Relaxed structures: Ni5GeS2

In Ni5GeS2, every Ge atom was replaced by Ti or Sn. Each began in the structure of Ni5GeS2, and the atoms and the lattice relaxed within its symmetry.

Ni5GeS2 (I4/mmm), relaxed in rev-vdW-DF2 (VASP):
{"group": "I4/mmm", "cell": {"a": 3.56, "c": 17.096}, "sites": [["Ge", "2b", 0, 0, 0.5], ["Ni", "2a", 0, 0, 0], ["Ni", "8g", 0, 0.5, 0.1047], ["S", "4e", 0, 0, 0.1804]]}

Ni5TiS2 (I4/mmm), relaxed in rev-vdW-DF2 (VASP):
{"group": "I4/mmm", "cell": {"a": 3.576, "c": 17.126}, "sites": [["Ni", "2a", 0, 0, 0], ["Ni", "8g", 0, 0.5, 0.1049], ["S", "4e", 0, 0, 0.1817], ["Ti", "2b", 0, 0, 0.5]]}

Ni5SnS2 (I4/mmm), relaxed in rev-vdW-DF2 (VASP):
{"group": "I4/mmm", "cell": {"a": 3.666, "c": 17.175}, "sites": [["Ni", "2a", 0, 0, 0], ["Ni", "8g", 0, 0.5, 0.1109], ["S", "4e", 0, 0, 0.1815], ["Sn", "2b", 0, 0, 0.5]]}

Ni5SnS2 (I4/mmm), held on the lattice of Ni5GeS2, relaxed in r2SCAN+rVV10 (VASP):
{"group": "I4/mmm", "cell": {"a": 3.537, "c": 17.067}, "sites": [["Ni", "2a", 0, 0, 0], ["Ni", "8g", 0, 0.5, 0.1126], ["S", "4e", 0, 0, 0.1863], ["Sn", "2b", 0, 0, 0.5]]}

Ni5SnS2 (I4/mmm), held on the lattice of Ni5GeS2, relaxed in rev-vdW-DF2 (VASP):
{"group": "I4/mmm", "cell": {"a": 3.56, "c": 17.096}, "sites": [["Ni", "2a", 0, 0, 0], ["Ni", "8g", 0, 0.5, 0.1135], ["S", "4e", 0, 0, 0.1878], ["Sn", "2b", 0, 0, 0.5]]}
